Relaxed crystal structures

NaBaCe2(CO3)4F (P63/mmc), relaxed in r2SCAN+U:
{"group": "P6_3/mmc", "cell": {"a": 5.099, "c": 22.933}, "sites": [["Na", "2c", "1/3", "2/3", 0.25], ["Ba", "2a", 0, 0, 0], ["Ce", "4f", "1/3", "2/3", 0.6465], ["C", "4e", 0, 0, 0.1775], ["C", "4f", "1/3", "2/3", 0.0665], ["O", "12k", 0.1452, 0.2904, 0.1763], ["O", "12k", 0.4788, 0.9576, 0.0652], ["F", "2d", "1/3", "2/3", 0.75]]}

CeMn3Cr4O12 (Im-3), relaxed in r2SCAN+U:
{"group": "Im-3", "cell": {"a": 7.411}, "sites": [["Ce", "2a", 0, 0, 0], ["Mn", "6b", 0, 0.5, 0.5], ["Cr", "8c", 0.25, 0.25, 0.25], ["O", "24g", 0, 0.1762, 0.3083]]}

CeFe3(BO3)4 (R32), relaxed in r2SCAN+U:
{"group": "R32", "cell": {"a": 9.626, "c": 7.667}, "sites": [["Ce", "3a", 0, 0, 0], ["Fe", "9d", 0.5504, 0, 0], ["B", "3b", 0, 0, 0.5], ["B", "9e", 0.4464, 0, 0.5], ["O", "9e", 0.5897, 0, 0.5], ["O", "9e", 0.8564, 0, 0.5], ["O", "18f", 0.0257, 0.2154, 0.1865]]}

CeCr(BO3)2 (R-3), relaxed in r2SCAN+U:
{"group": "R-3", "cell": {"a": 4.851, "c": 16.059}, "sites": [["Ce", "3a", 0, 0, 0], ["Cr", "3b", 0, 0, 0.5], ["B", "6c", 0, 0, 0.2362], ["O", "18f", 0.0295, 0.41, 0.9068]]}

Ba4CeMn3O12 (R-3m), relaxed in r2SCAN+U:
{"group": "R-3m", "cell": {"a": 5.815, "c": 28.768}, "sites": [["Ba", "6c", 0, 0, 0.1311], ["Ba", "6c", 0, 0, 0.2816], ["Ce", "3a", 0, 0, 0], ["Mn", "3b", 0, 0, 0.5], ["Mn", "6c", 0, 0, 0.4133], ["O", "18h", 0.1463, 0.8537, 0.4581], ["O", "18h", 0.1558, 0.8442, 0.6218]]}
